Relaxed structures from a DFT study of SiF2N(CH3)2 adsorbed on Si-terminated C49-TiSi2(021) (axes a < c < b)

They can include metastable forms and reference structures, such as a clean host or a free molecule. Learned potentials proposed many of the starting structures, and made any amorphous part.

A slab (C2F2H6NSi61Ti30), relaxed in rev-vdW-DF2 with the first 50 atoms held:
102
Lattice="11.7086 0 0 -1.6479 11.592 0 0 0 25" pbc="T T F"
Si 1.822 2.099 6
Si 10.859 4.418 6
Si 8.188 6.736 6
Si 5.517 9.055 6
Si 2.845 11.373 6
Si 8.806 2.053 6.371
Si 6.135 4.371 6.371
Si 3.464 6.689 6.371
Si 0.793 9.008 6.371
Si 9.83 11.326 6.371
Ti 7.108 0.096 7.026
Ti 4.437 2.414 7.026
Ti 1.766 4.732 7.026
Ti -0.906 7.051 7.026
Ti 8.132 9.369 7.026
Ti 11.299 2.226 7.299
Ti 8.627 4.544 7.299
Ti 5.956 6.863 7.299
Ti 3.285 9.181 7.299
Ti 0.614 11.499 7.299
Si 9.6 0.269 7.954
Si 6.929 2.587 7.954
Si 4.258 4.906 7.954
Si 1.586 7.224 7.954
Si -1.085 9.543 7.954
Si 4.876 0.222 8.325
Si 2.205 2.541 8.325
Si -0.466 4.859 8.325
Si 8.571 7.177 8.325
Si 5.9 9.496 8.325
Si 0.732 0.844 9.162
Si 9.77 3.162 9.162
Si 7.098 5.481 9.162
Si 4.427 7.799 9.162
Si 1.756 10.117 9.162
Si 7.717 0.797 9.533
Si 5.045 3.115 9.533
Si 2.374 5.434 9.533
Si -0.297 7.752 9.533
Si 8.74 10.07 9.533
Ti 3.347 1.158 10.188
Ti 0.676 3.477 10.188
Ti 9.713 5.795 10.188
Ti 7.042 8.114 10.188
Ti 4.371 10.432 10.188
Ti 10.209 0.97 10.46
Ti 7.538 3.289 10.46
Ti 4.866 5.607 10.46
Ti 2.195 7.926 10.46
Ti -0.476 10.244 10.46
Si 5.853 1.337 11.131
Si 0.505 5.974 11.125
Si 9.528 8.298 11.121
Si 6.865 10.605 11.129
Si 3.161 3.65 11.157
Si 1.112 1.301 11.501
Si 10.191 3.633 11.523
Si 7.518 5.961 11.514
Si 4.848 8.281 11.511
Si 2.168 10.595 11.506
Si 6.053 4.265 12.318
Si 3.374 6.591 12.311
Si 0.702 8.9 12.322
Si 9.722 11.208 12.304
Si 8.729 1.953 12.353
Si 10.289 6.492 12.748
Si 3.981 1.82 12.833
Si 7.62 8.774 12.806
Si 4.955 11.094 12.798
Si 1.252 4.184 12.851
Ti 8.591 4.504 13.342
Ti 5.914 6.816 13.335
Ti 3.241 9.13 13.324
Ti 0.568 11.439 13.32
Ti 11.243 2.181 13.464
Ti 6.473 2.049 13.627
Ti 3.817 4.394 13.566
Ti 1.115 6.697 13.599
Ti 10.161 9.004 13.601
Ti 7.471 11.305 13.581
Si 2.08 2.367 14.273
Si -0.609 4.852 14.343
Si 8.514 7.069 14.347
Si 4.815 0.098 14.356
Si 5.815 9.391 14.351
Si 6.221 4.475 14.63
Si 3.552 6.798 14.619
Si 0.878 9.115 14.639
Si 9.881 11.368 14.614
Si 8.887 2.132 14.684
Si -0.103 2.348 16.014
N 1.816 2.493 16.197
H 1.77 4.625 16.27
H 2.154 0.413 16.542
H 3.35 3.884 16.685
C 2.256 3.789 16.787
H 3.556 1.474 16.87
C 2.462 1.383 16.953
F 11.151 3.55 17.015
F 11.356 1.105 17.053
H 1.982 3.817 17.851
H 2.157 1.44 18.007

A slab (C2F2H6NSi61Ti30), relaxed in rev-vdW-DF2 with the first 50 atoms held:
102
Lattice="11.7086 0 0 -1.6479 11.592 0 0 0 25" pbc="T T F"
Si 1.822 2.099 6
Si 10.859 4.418 6
Si 8.188 6.736 6
Si 5.517 9.055 6
Si 2.845 11.373 6
Si 8.806 2.053 6.371
Si 6.135 4.371 6.371
Si 3.464 6.689 6.371
Si 0.793 9.008 6.371
Si 9.83 11.326 6.371
Ti 7.108 0.096 7.026
Ti 4.437 2.414 7.026
Ti 1.766 4.732 7.026
Ti -0.906 7.051 7.026
Ti 8.132 9.369 7.026
Ti 11.299 2.226 7.299
Ti 8.627 4.544 7.299
Ti 5.956 6.863 7.299
Ti 3.285 9.181 7.299
Ti 0.614 11.499 7.299
Si 9.6 0.269 7.954
Si 6.929 2.587 7.954
Si 4.258 4.906 7.954
Si 1.586 7.224 7.954
Si -1.085 9.543 7.954
Si 4.876 0.222 8.325
Si 2.205 2.541 8.325
Si -0.466 4.859 8.325
Si 8.571 7.177 8.325
Si 5.9 9.496 8.325
Si 0.732 0.844 9.162
Si 9.77 3.162 9.162
Si 7.098 5.481 9.162
Si 4.427 7.799 9.162
Si 1.756 10.117 9.162
Si 7.717 0.797 9.533
Si 5.045 3.115 9.533
Si 2.374 5.434 9.533
Si -0.297 7.752 9.533
Si 8.74 10.07 9.533
Ti 3.347 1.158 10.188
Ti 0.676 3.477 10.188
Ti 9.713 5.795 10.188
Ti 7.042 8.114 10.188
Ti 4.371 10.432 10.188
Ti 10.209 0.97 10.46
Ti 7.538 3.289 10.46
Ti 4.866 5.607 10.46
Ti 2.195 7.926 10.46
Ti -0.476 10.244 10.46
Si 3.175 3.655 11.135
Si 0.5 5.976 11.128
Si 9.544 8.291 11.126
Si 6.865 10.615 11.134
Si 5.836 1.33 11.159
Si 1.137 1.322 11.507
Si 10.182 3.637 11.509
Si 7.512 5.952 11.51
Si 4.841 8.267 11.505
Si 2.153 10.574 11.495
Si 8.714 1.942 12.32
Si 6.036 4.262 12.32
Si 3.368 6.571 12.32
Si 0.696 8.895 12.326
Si 9.727 11.215 12.32
Si 1.24 4.157 12.788
Si 10.295 6.464 12.795
Si 7.644 8.767 12.776
Si 3.91 1.85 12.872
Si 4.967 11.094 12.891
Ti 11.239 2.17 13.336
Ti 8.594 4.491 13.335
Ti 5.911 6.802 13.337
Ti 3.243 9.103 13.321
Ti 0.545 11.45 13.316
Ti 6.458 2.067 13.629
Ti 3.779 4.379 13.606
Ti 1.112 6.687 13.605
Ti 10.165 9.001 13.605
Ti 7.494 11.309 13.607
Si 4.68 0.007 14.345
Si 2.052 2.475 14.343
Si 5.878 9.332 14.333
Si -0.55 4.779 14.362
Si 8.504 7.087 14.362
Si 8.884 2.139 14.634
Si 6.257 4.5 14.627
Si 3.537 6.793 14.635
Si 0.889 9.112 14.639
Si 9.917 11.416 14.636
Si 5.713 1.906 16.077
N 4.823 0.225 16.29
H 5.068 10.842 16.455
H 2.842 0.958 16.584
F 4.537 2.833 16.717
H 3.649 9.794 16.763
C 4.07 10.801 16.912
C 3.531 0.228 17.026
H 1.429 10.817 16.977
F 6.765 1.844 17.313
H 4.161 11.016 17.986
H 3.717 0.496 18.076

A slab (C2F2H6NSi61Ti30), relaxed in rev-vdW-DF2 with the first 50 atoms held:
102
Lattice="11.7086 0 0 -1.6479 11.592 0 0 0 25" pbc="T T F"
Si 1.822 2.099 6
Si 10.859 4.418 6
Si 8.188 6.736 6
Si 5.517 9.055 6
Si 2.845 11.373 6
Si 8.806 2.053 6.371
Si 6.135 4.371 6.371
Si 3.464 6.689 6.371
Si 0.793 9.008 6.371
Si 9.83 11.326 6.371
Ti 7.108 0.096 7.026
Ti 4.437 2.414 7.026
Ti 1.766 4.732 7.026
Ti -0.906 7.051 7.026
Ti 8.132 9.369 7.026
Ti 11.299 2.226 7.299
Ti 8.627 4.544 7.299
Ti 5.956 6.863 7.299
Ti 3.285 9.181 7.299
Ti 0.614 11.499 7.299
Si 9.6 0.269 7.954
Si 6.929 2.587 7.954
Si 4.258 4.906 7.954
Si 1.586 7.224 7.954
Si -1.085 9.543 7.954
Si 4.876 0.222 8.325
Si 2.205 2.541 8.325
Si -0.466 4.859 8.325
Si 8.571 7.177 8.325
Si 5.9 9.496 8.325
Si 0.732 0.844 9.162
Si 9.77 3.162 9.162
Si 7.098 5.481 9.162
Si 4.427 7.799 9.162
Si 1.756 10.117 9.162
Si 7.717 0.797 9.533
Si 5.045 3.115 9.533
Si 2.374 5.434 9.533
Si -0.297 7.752 9.533
Si 8.74 10.07 9.533
Ti 3.347 1.158 10.188
Ti 0.676 3.477 10.188
Ti 9.713 5.795 10.188
Ti 7.042 8.114 10.188
Ti 4.371 10.432 10.188
Ti 10.209 0.97 10.46
Ti 7.538 3.289 10.46
Ti 4.866 5.607 10.46
Ti 2.195 7.926 10.46
Ti -0.476 10.244 10.46
Si 5.854 1.328 11.126
Si 3.163 3.657 11.137
Si 0.503 5.971 11.139
Si 9.536 8.299 11.135
Si 6.865 10.606 11.132
Si 1.129 1.331 11.53
Si 10.194 3.633 11.53
Si 7.519 5.957 11.517
Si 4.841 8.277 11.515
Si 2.168 10.597 11.517
Si 8.718 1.937 12.314
Si 6.047 4.264 12.329
Si 3.368 6.579 12.322
Si 0.694 8.904 12.329
Si 9.731 11.228 12.325
Si 3.956 1.814 12.752
Si 1.247 4.153 12.832
Si 10.289 6.477 12.794
Si 7.616 8.771 12.813
Si 4.944 11.09 12.82
Ti 8.586 4.493 13.346
Ti 5.903 6.803 13.329
Ti 3.235 9.12 13.337
Ti 0.566 11.457 13.335
Ti 11.242 2.191 13.466
Ti 6.466 2.043 13.61
Ti 3.794 4.358 13.616
Ti 1.115 6.691 13.619
Ti 10.142 9.039 13.617
Ti 7.497 11.298 13.581
Si 2.197 2.405 14.307
Si 4.774 0.13 14.351
Si -0.575 4.811 14.381
Si 8.506 7.078 14.364
Si 5.814 9.395 14.359
Si 8.854 2.122 14.627
Si 6.218 4.464 14.643
Si 3.545 6.772 14.633
Si 0.867 9.108 14.645
Si 9.87 11.383 14.741
Si -0.277 2.278 16.067
N -0.054 0.451 16.584
H 2.075 0.527 16.641
H 9.576 0.1 16.916
F 0.932 2.942 16.934
F 10.188 2.675 17.055
C 1.243 0.133 17.238
H -0.3 10.631 17.319
C 8.892 11.48 17.398
H 9.017 10.389 17.474
H 1.275 0.587 18.239
H 10.548 0.34 18.4

A slab (C2F2H6NSi61Ti30), relaxed in rev-vdW-DF2 with the first 50 atoms held:
102
Lattice="11.7086 0 0 -1.6479 11.592 0 0 0 25" pbc="T T F"
Si 1.822 2.099 6
Si 10.859 4.418 6
Si 8.188 6.736 6
Si 5.517 9.055 6
Si 2.845 11.373 6
Si 8.806 2.053 6.371
Si 6.135 4.371 6.371
Si 3.464 6.689 6.371
Si 0.793 9.008 6.371
Si 9.83 11.326 6.371
Ti 7.108 0.096 7.026
Ti 4.437 2.414 7.026
Ti 1.766 4.732 7.026
Ti -0.906 7.051 7.026
Ti 8.132 9.369 7.026
Ti 11.299 2.226 7.299
Ti 8.627 4.544 7.299
Ti 5.956 6.863 7.299
Ti 3.285 9.181 7.299
Ti 0.614 11.499 7.299
Si 9.6 0.269 7.954
Si 6.929 2.587 7.954
Si 4.258 4.906 7.954
Si 1.586 7.224 7.954
Si -1.085 9.543 7.954
Si 4.876 0.222 8.325
Si 2.205 2.541 8.325
Si -0.466 4.859 8.325
Si 8.571 7.177 8.325
Si 5.9 9.496 8.325
Si 0.732 0.844 9.162
Si 9.77 3.162 9.162
Si 7.098 5.481 9.162
Si 4.427 7.799 9.162
Si 1.756 10.117 9.162
Si 7.717 0.797 9.533
Si 5.045 3.115 9.533
Si 2.374 5.434 9.533
Si -0.297 7.752 9.533
Si 8.74 10.07 9.533
Ti 3.347 1.158 10.188
Ti 0.676 3.477 10.188
Ti 9.713 5.795 10.188
Ti 7.042 8.114 10.188
Ti 4.371 10.432 10.188
Ti 10.209 0.97 10.46
Ti 7.538 3.289 10.46
Ti 4.866 5.607 10.46
Ti 2.195 7.926 10.46
Ti -0.476 10.244 10.46
Si 5.841 1.341 11.134
Si 0.504 5.973 11.135
Si 9.537 8.294 11.128
Si 6.873 10.609 11.126
Si 3.165 3.648 11.159
Si 1.13 1.3 11.495
Si 10.174 3.64 11.507
Si 7.511 5.955 11.509
Si 4.841 8.27 11.51
Si 2.17 10.585 11.505
Si 8.703 1.941 12.32
Si 6.043 4.26 12.32
Si 3.365 6.58 12.32
Si 0.696 8.889 12.32
Si 9.734 11.214 12.326
Si 10.277 6.475 12.789
Si 7.623 8.783 12.795
Si 4.973 11.085 12.776
Si 3.944 1.82 12.891
Si 1.238 4.169 12.871
Ti 11.231 2.176 13.316
Ti 8.567 4.489 13.336
Ti 5.923 6.809 13.335
Ti 3.24 9.12 13.337
Ti 0.572 11.421 13.321
Ti 6.471 2.036 13.607
Ti 3.786 4.385 13.629
Ti 1.107 6.697 13.607
Ti 10.149 9.006 13.605
Ti 7.493 11.319 13.605
Si 4.855 0.058 14.333
Si 2.01 2.326 14.345
Si -0.62 4.792 14.342
Si 8.487 7.097 14.362
Si 5.833 9.405 14.362
Si 8.893 2.142 14.636
Si 6.212 4.458 14.634
Si 3.587 6.818 14.627
Si 0.866 9.112 14.635
Si 9.927 11.43 14.639
Si 3.036 4.229 16.075
N 2.152 2.544 16.29
H 4.051 1.579 16.451
H 0.168 3.266 16.587
F 1.854 5.151 16.71
H 2.638 0.524 16.764
C 3.054 1.534 16.91
H 0.414 1.535 16.982
C 0.862 2.541 17.028
F 4.084 4.176 17.315
H 3.147 1.749 17.984
H 1.048 2.812 18.078

A slab (C2F2H6NSi61Ti30), relaxed in rev-vdW-DF2 with the first 50 atoms held:
102
Lattice="11.7086 0 0 -1.6479 11.592 0 0 0 25" pbc="T T F"
Si 1.822 2.099 6
Si 10.859 4.418 6
Si 8.188 6.736 6
Si 5.517 9.055 6
Si 2.845 11.373 6
Si 8.806 2.053 6.371
Si 6.135 4.371 6.371
Si 3.464 6.689 6.371
Si 0.793 9.008 6.371
Si 9.83 11.326 6.371
Ti 7.108 0.096 7.026
Ti 4.437 2.414 7.026
Ti 1.766 4.732 7.026
Ti -0.906 7.051 7.026
Ti 8.132 9.369 7.026
Ti 11.299 2.226 7.299
Ti 8.627 4.544 7.299
Ti 5.956 6.863 7.299
Ti 3.285 9.181 7.299
Ti 0.614 11.499 7.299
Si 9.6 0.269 7.954
Si 6.929 2.587 7.954
Si 4.258 4.906 7.954
Si 1.586 7.224 7.954
Si -1.085 9.543 7.954
Si 4.876 0.222 8.325
Si 2.205 2.541 8.325
Si -0.466 4.859 8.325
Si 8.571 7.177 8.325
Si 5.9 9.496 8.325
Si 0.732 0.844 9.162
Si 9.77 3.162 9.162
Si 7.098 5.481 9.162
Si 4.427 7.799 9.162
Si 1.756 10.117 9.162
Si 7.717 0.797 9.533
Si 5.045 3.115 9.533
Si 2.374 5.434 9.533
Si -0.297 7.752 9.533
Si 8.74 10.07 9.533
Ti 3.347 1.158 10.188
Ti 0.676 3.477 10.188
Ti 9.713 5.795 10.188
Ti 7.042 8.114 10.188
Ti 4.371 10.432 10.188
Ti 10.209 0.97 10.46
Ti 7.538 3.289 10.46
Ti 4.866 5.607 10.46
Ti 2.195 7.926 10.46
Ti -0.476 10.244 10.46
Si 5.85 1.338 11.134
Si 3.167 3.663 11.144
Si 0.505 5.971 11.136
Si 9.537 8.289 11.133
Si 6.866 10.61 11.133
Si 1.106 1.292 11.482
Si 10.177 3.636 11.504
Si 7.518 5.965 11.509
Si 4.841 8.271 11.506
Si 2.144 10.551 11.474
Si 8.705 1.946 12.319
Si 6.048 4.271 12.306
Si 3.371 6.575 12.314
Si 0.689 8.869 12.321
Si 9.707 11.197 12.312
Si 3.944 1.847 12.814
Si 10.297 6.463 12.812
Si 7.621 8.783 12.811
Si 4.997 11.1 12.816
Si 1.25 4.176 12.862
Ti 11.232 2.178 13.333
Ti 8.589 4.5 13.329
Ti 5.92 6.817 13.334
Ti 3.247 9.126 13.33
Ti 0.538 11.404 13.262
Ti 6.471 2.07 13.577
Ti 3.818 4.389 13.572
Ti 1.129 6.687 13.613
Ti 10.162 9.002 13.61
Ti 7.481 11.329 13.61
Si 4.666 0.029 14.241
Si 2.005 2.248 14.226
Si -0.567 4.772 14.379
Si 8.497 7.09 14.358
Si 5.82 9.398 14.367
Si 8.888 2.156 14.638
Si 6.255 4.481 14.611
Si 3.557 6.818 14.62
Si 0.897 9.122 14.636
Si 9.919 11.422 14.619
H 3.902 3.933 15.925
N 2.576 2.26 16.128
Si 3.983 0.995 16.224
H 2.176 4.342 16.316
C 3.003 3.643 16.503
H 1.106 0.865 16.823
H 0.612 2.586 16.869
C 1.443 1.885 17.038
F 5.06 1.82 17.095
F 1.753 11.516 17.275
H 3.298 3.681 17.563
H 1.781 1.943 18.082
